Relaxed structures: amorphous Fe63Y24B13

A learned potential made each cell by melting and quenching, and DFT then relaxed it at 0 K.

A cell of the glass, with its volume free (B13Fe61Y23), relaxed in r2SCAN:
97
Lattice="11.4862 0 0 0 11.4862 0 0 0 11.4862" pbc="T T T"
Fe 5.159 2.072 0.115
Fe 10.817 2.868 0.168
Fe 3.073 3.575 0.229
B 8.35 10.4 0.172
Fe 5.287 4.572 0.451
Fe 7.253 0.802 0.626
B 1.279 2.613 0.564
Y 10.981 7.2 0.748
Fe 2.806 1.185 0.839
Y 7.815 5.846 1.049
Fe 10.473 10.17 0.994
Fe 8.457 8.626 1.137
Fe 1.037 4.713 1.235
Fe 6.622 10.209 1.482
Fe 0.165 0.969 1.697
Y 5.341 7.76 1.651
Y 1.864 9.909 1.662
Fe 9.975 4.31 1.806
Fe 9.159 2.005 1.91
Fe 5.042 0.49 2.036
Fe 6.635 2.994 2.046
Fe 3.523 5.243 2.048
Fe 4.175 2.87 2.319
Fe 1.776 6.935 2.326
Fe 8.761 11.023 2.35
B 5.567 4.806 2.41
Fe 1.661 2.871 2.585
B 9.609 9.133 2.774
B 7.817 9.053 3.016
Fe 2.816 0.779 3.229
Fe 9.012 7.184 3.254
Fe 7.217 1.103 3.389
Fe 11.296 5.827 3.351
Fe 4.121 9.987 3.416
B 9.192 5.149 3.545
Fe 11.34 8.289 3.475
Fe 10.944 10.728 3.474
B 5.051 5.928 3.557
Fe 3.591 7.335 3.661
Fe 6.411 10.442 3.822
Fe 7.088 5.112 3.893
B 1.91 8.568 3.912
Fe 8.542 3.234 4.024
Fe 11.057 3.523 3.97
Fe 2.253 4.766 3.953
Fe 0.474 1.299 4.196
Fe 9.57 1.128 4.327
B 3.195 2.809 4.316
Fe 4.89 3.989 4.307
Fe 4.897 1.471 4.435
B 6.571 2.962 4.371
Fe 1.626 10.492 4.541
B 1.575 3.05 4.931
Fe 1.391 6.849 4.92
Y 6.373 7.734 4.879
B 3.557 11.082 5.074
Y 8.829 9.739 5.296
Fe 3.387 8.849 5.417
Fe 2.361 1.185 5.605
Fe 0.393 8.885 5.743
Y 9.87 6.474 5.825
Fe 0.699 4.787 5.951
Y 3.851 5.981 6.016
Fe 5.355 10.34 5.988
Fe 9.772 3.21 6.118
B 4.333 0.572 6.254
Y 7.157 1.134 6.318
Y 11.097 11.438 6.603
Fe 0.547 2.574 6.676
Y 6.934 4.391 6.815
Y 3.732 2.933 7.135
Y 2.63 10.444 7.512
Y 1.421 7.139 7.766
Fe 10.247 8.726 7.936
Fe 10.399 4.862 7.999
Fe 4.92 0.22 8.158
Y 5.205 8.457 8.282
Fe 1.509 1.309 8.405
Fe 4.531 5.726 8.549
Y 10.081 2.1 8.853
Y 8.141 6.763 8.981
Y 7.772 10.782 9.096
Fe 5.926 1.808 9.277
Y 1.305 4.004 9.44
Fe 10.834 6.895 9.41
Fe 4.681 3.849 9.814
Fe 3.38 1.649 9.878
Y 0.4 9.964 9.949
Fe 5.773 6.356 10.411
Fe 9.413 8.876 10.417
Fe 10.156 4.854 10.501
Fe 0.833 1.139 10.695
Y 7.727 3.281 10.711
Y 2.95 6.651 10.921
Fe 6.902 8.637 10.884
Y 4.558 10.643 10.89
Fe 9.67 0.611 11.352

A cell of the glass, with its volume free (B13Fe65Y25), relaxed in r2SCAN:
103
Lattice="11.8121 0 0 0 11.8121 0 0 0 11.8121" pbc="T T T"
Fe 8.367 8.495 0.096
B 6.611 5.234 0.412
Fe 4.304 5.84 0.402
B 8.64 0.161 0.477
Fe 10.769 0.182 0.494
Fe 10.573 3.911 0.473
Y 0.128 8.811 0.506
Fe 3.685 1.342 0.69
B 6.988 1.043 0.868
Fe 10.174 6.393 0.879
Fe 7.108 10.537 0.885
Fe 8.977 2.114 1.004
Fe 0.486 5.712 1.25
Fe 9.457 10.212 1.317
Fe 7.791 6.724 1.434
Fe 8.571 4.493 1.479
B 5.864 6.132 1.725
Y 2.414 3.879 1.789
B 9.608 8.132 1.841
Y 4.727 8.754 1.788
Y 5.719 3.322 2.002
Fe 2.279 7.174 1.978
Fe 5.412 0.139 2.102
Y 2.006 11.381 2.378
Y 11.208 2.061 2.705
Fe 10.903 4.894 2.997
Fe 4.259 6.092 3.027
Fe 8.079 8.935 2.991
Y 8.048 0.452 3.148
Fe 11.39 7.363 3.07
Fe 3.926 1.522 3.337
Fe 9.134 6.634 3.336
Fe 6.599 6.981 3.511
Fe 1.433 8.837 3.511
B 4.318 11.144 3.569
Fe 6.069 9.825 3.799
Y 10.678 10.146 3.819
B 3.221 7.789 3.926
Y 8.529 3.88 4.196
Fe 1.594 2.484 4.31
B 4.894 7.775 4.271
Fe 3.647 3.545 4.503
Y 1.645 5.72 4.464
Fe 5.723 0.159 4.778
Fe 3.856 9.615 4.84
Fe 5.733 2.416 4.952
Fe 10.523 6.032 5.284
B 2.143 8.283 5.288
Fe 7.868 10.361 5.29
Fe 11.387 3.785 5.351
Y 5.528 5.303 5.537
Fe 8.049 6.442 5.542
Fe 9.237 8.32 5.46
Fe 1.076 10.304 5.521
Fe 6.332 8.246 5.714
Fe 0.046 8.034 5.78
Y 3.119 0.496 5.898
B 5.722 10.267 5.89
Y 11.45 1.17 6.18
Fe 3.864 7.558 6.21
Fe 1.941 3.454 6.429
Y 7.94 1.312 6.547
B 1.832 7.215 6.626
Fe 0.476 5.591 7.091
Fe 2.439 9.374 7.113
Fe 5.658 11.803 7.293
Y 9.002 4.472 7.415
Fe 2.925 5.546 7.402
Fe 7.126 9.728 7.428
Fe 4.696 9.609 7.539
Y 10.132 10.046 7.593
Fe 10.451 6.999 7.692
Fe 8.25 7.609 7.662
Y 4.797 3.013 7.934
Fe 11.737 3.425 7.92
Fe 0.975 11.111 7.922
Y 5.686 7.002 8.503
Fe 2.183 3.583 8.81
Fe 7.895 11.525 8.765
Y 0.933 8.152 8.919
B 6.042 0.861 9.099
Y 3.352 0.148 9.336
Fe 7.192 2.663 9.277
Fe 5.866 10.508 9.529
Fe 7.737 8.956 9.653
Fe 3.517 5.531 9.802
Y 9.82 1.76 9.859
Fe 9.995 8.233 9.926
Y 0.095 5.278 10.102
Fe 11.63 10.956 10.148
Y 8.446 5.765 10.429
Fe 5.65 4.491 10.491
Y 3.67 8.766 10.566
Fe 9.233 10.618 10.685
Fe 7.326 0.585 10.758
Fe 5.366 1.902 10.923
Fe 3.475 3.418 10.953
Y 1 1.909 11.067
B 6.168 9.267 11.253
Fe 7.387 3.2 11.536
Fe 2.161 6.508 11.52
Fe 6.188 7.22 11.49
Fe 5.131 11.247 11.636

A cell of the glass, with its volume free (B13Fe61Y23), relaxed in r2SCAN:
97
Lattice="11.5451 0 0 0 11.5451 0 0 0 11.5451" pbc="T T T"
Fe 8.435 2.64 0.051
Y 8.069 6.232 0.098
Fe 9.886 8.611 0.511
Fe 5.569 8.148 0.581
Fe 4.038 11.481 0.602
Fe 2.149 10.012 0.676
B 9.46 0.904 0.786
Y 5.617 2.451 0.924
Fe 11.348 10.66 0.882
Fe 0.667 8.199 1.199
Y 2.106 5.313 1.4
Y 1.79 1.734 1.533
Fe 6.233 10.765 1.509
Fe 3.149 7.827 1.562
Fe 8.862 10.643 1.633
Y 10.252 3.703 1.756
Fe 10.301 6.892 2.072
Fe 7.998 1.231 2.295
B 2.85 11.157 2.276
Y 5.58 5.661 2.413
Fe 10.639 0.632 2.512
Fe 4.41 0.782 2.876
Y 7.596 8.54 2.921
Fe 10.504 9.24 2.902
Fe 1.135 10.237 2.902
Fe 7.73 3.503 3.202
Fe 3.691 3.729 3.38
Y 4.174 9.342 3.431
Fe 6.466 11.474 3.773
Fe 5.713 2.466 4.015
Fe 3.503 6.277 4.005
Fe 9.544 1.778 4.129
Y 0.826 7.183 4.086
Fe 2.512 0.183 4.324
Y 0.74 3.45 4.347
B 7.532 1.583 4.403
B 9.691 3.614 4.475
Y 8.814 5.878 4.512
B 4.674 0.146 4.825
Fe 0.087 0.59 4.804
Fe 5.694 7.451 4.906
Fe 9.902 8.227 4.994
Fe 3.661 2.134 5.242
Fe 0.252 9.787 5.196
Y 8.955 10.774 5.281
Fe 7.915 3.234 5.498
Fe 2.952 4.427 5.684
Fe 5.757 9.932 5.66
B 4.002 6.837 5.937
Y 5.674 4.81 5.985
B 2.41 6.33 5.976
Fe 7.608 8.209 6.11
B 1.642 11.294 6.128
Fe 3.667 0.039 6.53
Fe 1.515 1.833 6.471
Y 6.359 0.996 6.822
Y 10.057 2.276 6.944
Y 2.571 8.902 6.85
Fe 10.383 8.679 7.207
Fe 11.527 11.148 7.208
Fe 5.38 7.781 7.283
B 6.826 9.636 7.404
Y 0.557 5.31 7.5
Fe 3.374 6.268 7.868
B 8.369 9.096 7.864
Y 8.538 6.285 7.97
Fe 2.053 0.253 8.238
Y 3.433 3.102 8.223
Fe 5.034 10.224 8.174
Fe 9.599 10.72 8.309
B 4.084 0.504 8.52
Fe 0.544 2.072 8.833
Y 7.167 3.32 9.137
Fe 7.424 10.688 9.207
B 11.019 0.327 9.278
Fe 6.701 8.336 9.338
Fe 4.121 8.289 9.389
Fe 8.958 1.227 9.516
Fe 9.176 8.515 9.703
Y 0.448 9.275 9.657
Fe 5.611 0.78 9.822
Fe 10.12 3.465 9.899
Fe 2.278 5.346 9.88
Fe 3.27 10.477 9.949
Y 5.057 5.889 10.241
Fe 3.286 1.373 10.366
Fe 1.218 0.258 10.604
Fe 1.07 3.37 10.701
Y 11.141 6.176 10.723
Fe 5.549 10.105 10.713
Fe 9.651 10.808 10.731
Fe 2.424 7.551 10.943
Fe 3.399 3.624 11.131
Fe 10.935 1.577 11.151
Fe 7.513 0.386 11.392
B 3.841 9.121 11.463
Fe 7.652 9.294 11.477

A cell of the glass, with its volume free (B13Fe65Y25), relaxed in r2SCAN:
103
Lattice="11.7265 0 0 0 11.7265 0 0 0 11.7265" pbc="T T T"
Fe 11.35 2.512 0.13
Fe 5.305 5.236 0.083
Fe 5.691 2.88 0.285
Y 9.978 6.127 0.437
B 4.133 6.842 0.43
Y 4.423 0.191 0.549
Y 1.396 7.643 0.633
Fe 10.182 0.552 0.689
Y 6.569 8.242 0.776
Fe 1.956 2 1.315
Y 10.016 9.675 1.408
Y 8.486 2.826 1.451
Y 2.779 4.903 1.622
Fe 7.223 5.416 1.56
B 0.095 1.141 1.798
B 3.955 2.48 1.805
Y 1.668 10.762 2.093
Fe 8.136 0.019 2.159
Fe 4.989 6.476 2.285
Fe 5.896 1.666 2.498
Fe 5.259 4 2.492
Y 11.608 3.818 2.558
Fe 9.034 5.226 3.101
Fe 10.27 0.825 3.234
Fe 0.079 7.214 3.234
Fe 3.497 0.972 3.257
Y 5.789 10.555 3.338
Fe 2.748 3.218 3.725
Fe 1.065 1.365 3.792
Fe 6.634 6.012 3.756
Y 8.742 7.904 3.822
Y 3.064 8.027 3.753
Fe 7.103 3.74 3.928
Fe 7.685 1.377 4.105
Fe 1.7 5.485 4.261
Fe 9.382 3.316 4.42
Fe 8.743 10.905 4.387
Fe 4.318 5.233 4.491
B 11.009 2.129 4.636
Fe 10.861 5.571 4.691
Y 11.429 9.889 4.863
B 0.766 7.196 5.223
Y 5.103 2.328 5.346
Fe 0.655 3.537 5.335
Fe 8.316 5.511 5.472
B 6.296 4.893 5.559
Fe 9.378 1.319 5.767
Y 2.885 10.943 5.785
Fe 2.435 2.129 5.893
Y 5.899 7.528 5.956
B 2.672 4.397 6.1
Fe 2.902 6.667 6.119
Fe 0.117 1.13 6.202
Fe 10.604 7.205 6.398
Fe 8.835 8.933 6.419
Fe 7.541 3.048 6.467
Y 6.772 11.006 6.529
Fe 0.83 5.614 6.598
Fe 4.683 4.835 6.926
Fe 9.778 11.08 6.892
B 8.563 6.801 7.079
Fe 1.112 8.304 7.149
Y 10.09 4.083 7.169
B 10.787 9.217 7.332
Fe 3.598 8.536 7.453
Fe 7.022 5.257 7.604
Fe 0.356 10.809 7.586
Fe 4.37 0.836 7.691
B 6.358 1.708 7.764
Fe 1.783 1.03 7.899
B 5.666 3.259 7.946
Fe 1.145 3.552 7.913
Fe 8.164 0.864 8.055
Fe 3.435 3.006 8.066
Fe 2.86 5.642 8.205
Fe 7.496 8.134 8.355
Fe 9.838 7.845 8.533
Fe 2.418 10.298 8.521
Fe 8.787 10.147 8.755
Fe 8.911 5.843 9.114
Y 10.667 1.237 9.167
Y 0.304 6.233 9.298
Y 5.259 6.912 9.418
Y 5.142 10.199 9.381
B 2.448 4.15 9.637
Fe 4.77 4.202 9.64
Fe 2.666 8.135 9.643
B 1.262 11.72 9.562
Fe 5.366 1.771 9.718
Y 7.697 3.324 9.728
Fe 3.235 0.686 9.798
Fe 1.401 2.293 10.074
Y 11.411 9.686 10.056
Fe 10.551 4.024 10.204
Fe 8.572 8.242 10.48
Fe 3.036 5.851 10.707
Fe 7.485 5.944 10.925
Fe 2.346 10.353 10.907
Y 7.717 11.65 11.05
Fe 3.434 2.992 11.196
Fe 1.038 4.331 11.284
Fe 0.803 0.425 11.546
Fe 3.846 8.761 11.723
